Relaxed structures: LuVF6

In LuVF6, every Lu atom was replaced by In or Bi. Each began in the structure of LuVF6, and the atoms and the lattice relaxed within its symmetry.

LuVF6 (Fm-3m), spin-polarized, relaxed in r2SCAN (VASP):
{"group": "Fm-3m", "cell": {"a": 8.138}, "sites": [["F", "24e", 0, 0, 0.2622], ["Lu", "4a", 0, 0, 0], ["V", "4b", 0, 0, 0.5]]}

LuVF6 (Fm-3m), spin-polarized, relaxed in PBEsol (GPAW):
{"group": "Fm-3m", "cell": {"a": 8.119}, "sites": [["F", "24e", 0, 0, 0.2618], ["Lu", "4a", 0, 0, 0], ["V", "4b", 0, 0, 0.5]]}

InVF6 (Fm-3m), spin-polarized, unstable to distortion according to a learned potential, relaxed in PBEsol (GPAW):
{"group": "Fm-3m", "cell": {"a": 8.004}, "sites": [["F", "24e", 0, 0, 0.2581], ["In", "4a", 0, 0, 0], ["V", "4b", 0, 0, 0.5]]}

BiVF6 (Fm-3m), spin-polarized, relaxed in PBEsol (GPAW):
{"group": "Fm-3m", "cell": {"a": 8.378}, "sites": [["Bi", "4a", 0, 0, 0], ["F", "24e", 0, 0, 0.2686], ["V", "4b", 0, 0, 0.5]]}

InVF6 (Fm-3m), held on the lattice of LuVF6, spin-polarized, relaxed in r2SCAN (VASP):
{"group": "Fm-3m", "cell": {"a": 8.138}, "sites": [["F", "24e", 0, 0, 0.2585], ["In", "4a", 0, 0, 0], ["V", "4b", 0, 0, 0.5]]}

InVF6 (Fm-3m), held on the lattice of LuVF6, spin-polarized, relaxed in PBEsol (GPAW):
{"group": "Fm-3m", "cell": {"a": 8.119}, "sites": [["F", "24e", 0, 0, 0.2583], ["In", "4a", 0, 0, 0], ["V", "4b", 0, 0, 0.5]]}
